Relaxed surfaces of Ba2Sr6Ni (Fm-3m)

Miller indices refer to the conventional cell with roughly a = 11.9 Å. A slab's termination, or an adsorbate's site, needn't be the most stable one. Unless it was free, the lattice is the bulk crystal's, which may come from another functional.

A (221) slab (12 Ba, 6 Ni and 36 Sr atoms), relaxed in PBEsol with the first 22 atoms held:
54
Lattice="8.4912 0 0 0 25.4735 0 0 0 29.6714" pbc="T T F"
Ba 0 7.076 12.834
Sr 4.246 7.174 12.8
Ba 4.246 19.813 12.834
Sr 0 19.715 12.869
Sr 2.196 10.59 13.766
Sr 6.295 10.59 13.766
Ni 0 16.982 13.835
Sr 2.196 23.375 13.904
Sr 6.295 23.375 13.904
Ba 0 1.415 14.836
Sr 0 14.25 14.801
Ba 4.246 14.152 14.836
Sr 4.246 1.317 14.87
Sr 2.049 17.665 15.767
Sr 6.442 17.665 15.767
Ni 4.246 24.058 15.836
Sr 2.049 4.978 15.906
Sr 6.442 4.978 15.906
Ba 4.246 8.491 16.837
Ba 0 21.228 16.837
Sr 4.246 21.326 16.803
Sr 0 8.393 16.872
Sr 2.05 2.092 7.988
Sr 6.441 2.092 7.988
Sr 0 5.479 8.921
Ba 4.246 5.604 8.865
Ni 0 2.744 9.82
Sr 2.196 9.19 9.955
Sr 6.295 9.19 9.955
Sr 0 0.034 10.811
Ba 4.246 25.28 10.825
Sr 4.246 12.619 10.929
Ba 0 12.706 10.873
Sr 2.063 3.432 11.75
Sr 6.428 3.432 11.75
Ni 4.246 9.902 11.823
Sr 2.05 16.269 11.963
Sr 6.441 16.269 11.963
Sr 2.196 24.772 17.708
Sr 6.296 24.772 17.708
Ni 0 5.665 17.848
Sr 2.182 12.135 17.922
Sr 6.309 12.135 17.922
Sr 0 2.948 18.743
Ba 4.246 2.861 18.799
Ba 0 15.761 18.846
Sr 4.246 15.533 18.86
Sr 2.05 6.378 19.717
Sr 6.442 6.378 19.717
Ni 4.246 12.823 19.852
Ba 0 9.963 20.806
Sr 4.246 10.088 20.75
Sr 2.195 13.475 21.683
Sr 6.296 13.475 21.683

A (531) slab (12 Ba, 6 Ni and 36 Sr atoms), relaxed in PBEsol with the first 28 atoms held:
54
Lattice="14.7071 0 0 -2.4512 14.5014 0 0 0 30.848" pbc="T T F"
Ni 7.354 3.729 12.379
Sr 13.524 1 12.799
Sr 6.17 1.129 12.869
Ba 4.902 8.287 12.887
Sr 12.341 8.258 12.939
Sr 9.72 2.929 13.849
Ba 2.451 2.9 13.902
Sr 1.183 10.058 13.919
Sr 8.537 10.187 13.989
Ni 0 7.458 14.409
Sr 6.17 4.729 14.829
Sr 13.524 4.858 14.899
Ba 12.256 12.015 14.917
Sr 4.987 11.987 14.969
Ba 9.805 6.629 15.931
Sr 2.367 6.658 15.879
Sr 8.537 13.787 15.949
Sr 1.183 13.916 16.019
Ni 7.354 11.187 16.439
Ba 7.354 1.243 16.946
Sr -1.183 8.458 16.859
Sr 6.17 8.587 16.929
Sr 0.085 1.214 16.999
Sr 9.72 10.387 17.909
Sr 3.634 3.014 17.979
Sr 10.988 3.143 18.049
Ba 2.451 10.358 17.961
Ni 2.451 0.414 18.469
Sr -1.195 13.415 8.031
Sr 12.399 0.73 8.966
Ba 3.005 14.134 9.151
Sr 1.349 2.417 9.881
Ba 0.531 9.931 9.869
Sr 8.605 2.665 10.04
Ni -2.434 14.426 10.35
Ba 12.37 4.602 10.781
Sr 11.17 11.81 10.839
Sr 5.024 4.351 10.882
Ba 7.192 13.5 11.754
Sr 8.56 6.302 11.909
Sr -0.093 13.631 11.871
Sr 1.241 6.362 12.057
Sr 6.159 12.237 18.834
Sr -1.193 12.334 18.946
Sr 7.394 4.976 19.02
Ba 0.023 5.091 19.008
Sr 2.357 14.181 19.88
Sr 10.895 6.77 19.988
Ba 9.771 14.121 19.991
Ni 9.721 4.218 20.528
Sr 1.235 1.447 20.821
Sr 8.552 1.649 20.94
Sr 12.061 3.414 21.903
Sr 8.541 5.192 22.866

A (100) slab (6 Ba, 3 Ni and 18 Sr atoms), relaxed in PBEsol with the first 9 atoms held:
27
Lattice="8.4912 0 0 0 8.4912 0 0 0 30.9141" pbc="T T F"
Sr 2.196 2.196 13.904
Sr 6.295 2.196 13.904
Ni 4.246 4.246 13.904
Sr 2.196 6.295 13.904
Sr 6.295 6.295 13.904
Sr 4.246 4.246 16.803
Ba 4.246 0 16.906
Ba 0 4.246 16.906
Sr 0 0 17.01
Sr 2.025 2.025 7.907
Sr 6.467 2.025 7.907
Sr 2.025 6.467 7.907
Sr 6.467 6.467 7.907
Ni 0 0 8.072
Sr 0 0 10.834
Ba 4.246 0 10.909
Ba 0 4.246 10.909
Sr 4.246 4.246 10.965
Ni 0 0 19.911
Sr 2.051 2.051 19.923
Sr 6.441 2.051 19.923
Sr 2.051 6.441 19.923
Sr 6.441 6.441 19.923
Sr 0 0 22.744
Sr 4.246 4.246 22.748
Ba 4.246 0 23.025
Ba 0 4.246 23.025

A (210) slab (8 Ba, 4 Ni and 24 Sr atoms), relaxed in PBEsol:
36
Lattice="12.0083 0 0 -6.0042 13.4257 0 0 0 29.0402" pbc="T T F"
Sr 0.219 1.54 8.041
Sr 6.07 10.989 9.171
Ba 9.444 4.678 9.457
Ni 0.092 0.115 10.43
Sr 9.208 0.251 10.4
Sr 2.963 0.026 10.578
Sr 5.958 6.791 10.7
Ba -2.69 9.231 11.575
Ba 2.736 9.448 11.629
Sr 0.116 2.624 11.906
Sr 6.033 2.892 11.857
Sr 5.997 12.068 12.954
Ni 5.973 5.409 13.208
Sr 3.099 5.397 13.259
Sr 0.037 12.134 13.292
Sr 8.863 5.453 13.422
Ba 9.022 1.382 14.432
Sr 5.936 8.037 14.401
Ba 2.986 1.303 14.609
Sr 0.068 8.074 14.639
Sr -2.858 10.657 15.619
Sr 5.967 3.977 15.748
Ni 0.032 10.702 15.832
Sr 2.905 10.713 15.781
Sr 0.007 4.043 16.086
Sr 11.892 0.061 17.134
Sr -0.029 13.219 17.183
Ba 3.268 6.662 17.411
Ba 8.694 6.88 17.465
Sr 0.047 9.32 18.34
Sr 9.046 2.659 18.462
Sr 2.8 2.434 18.64
Ni -0.092 2.57 18.61
Ba -3.44 11.433 19.583
Sr -0.066 5.121 19.869
Sr -0.219 1.145 21

A (210) slab (12 Ba, 6 Ni and 36 Sr atoms), relaxed in PBEsol:
54
Lattice="12.0083 0 0 -6.0042 13.4257 0 0 0 34.4105" pbc="T T F"
Sr 0.197 1.489 8.022
Sr 6.063 10.974 9.204
Ba 9.422 4.645 9.344
Ni 0.093 0.105 10.436
Sr 9.212 0.248 10.439
Sr 2.965 0.04 10.572
Sr 5.967 6.786 10.685
Ba -2.717 9.255 11.607
Ba 2.753 9.467 11.673
Sr 0.104 2.624 11.871
Sr 6.047 2.881 11.866
Sr 6.03 12.088 12.987
Sr 3.091 5.39 13.179
Ni 5.98 5.411 13.187
Sr 8.885 5.401 13.29
Sr 0.006 12.14 13.317
Sr 5.966 8.023 14.414
Ba 9.036 1.373 14.505
Ba 3.016 1.344 14.605
Sr 0.022 8.133 14.602
Sr 5.984 4.071 15.783
Sr -2.891 10.705 15.765
Sr 2.896 10.737 15.826
Ni 0.005 10.759 15.855
Sr 0.021 3.988 15.977
Sr -0.014 0.078 17.221
Ba 3.036 6.706 17.207
Ba 8.972 6.72 17.203
Sr 0.014 13.348 17.189
Sr -0.021 9.438 18.433
Ni -0.005 2.667 18.555
Sr 2.891 2.721 18.645
Sr 9.112 2.689 18.585
Sr 6.024 9.355 18.628
Sr -0.022 5.293 19.808
Ba -3.016 12.082 19.806
Ba 2.972 12.052 19.906
Sr 6.043 5.403 19.996
Sr -0.006 1.286 21.093
Sr 3.123 8.025 21.12
Sr -3.091 8.036 21.231
Ni 6.028 8.015 21.224
Sr 5.979 1.337 21.424
Sr 5.961 10.544 22.545
Sr -0.104 10.801 22.54
Ba 9.255 3.958 22.737
Ba 2.717 4.171 22.804
Sr 6.042 6.64 23.726
Sr -2.965 13.386 23.838
Sr 2.796 13.178 23.971
Ni -0.093 13.321 23.974
Ba 2.586 8.781 25.066
Sr 5.945 2.451 25.207
Sr -0.197 11.936 26.389

A (311) slab (6 Ba, 3 Ni and 18 Sr atoms), relaxed in PBEsol:
27
Lattice="8.4912 0 0 -4.2456 14.081 0 0 0 28.4722" pbc="T T F"
Ba 4.246 1.683 8.077
Sr 0 1.499 8.17
Sr -2.173 12.432 9.715
Sr 2.173 12.432 9.715
Ni 0 0.127 10.615
Ba 4.246 8.986 11.406
Sr 2.045 1.918 11.618
Sr 6.446 1.918 11.618
Sr 0 8.941 11.625
Ba 0 12.821 13.231
Sr 4.246 12.831 13.195
Sr 2.057 5.844 13.418
Sr 6.434 5.844 13.418
Ni 0 7.681 14.236
Sr -2.057 9.518 15.055
Sr 2.057 9.518 15.055
Ba 0 2.54 15.242
Sr 4.246 2.531 15.278
Sr 0 6.42 16.847
Sr -2.045 13.443 16.854
Sr 2.045 13.443 16.854
Ba 4.246 6.376 17.067
Ni 4.246 1.153 17.857
Sr 2.173 2.929 18.757
Sr 6.318 2.929 18.757
Sr 0 13.862 20.302
Ba 4.246 13.678 20.395
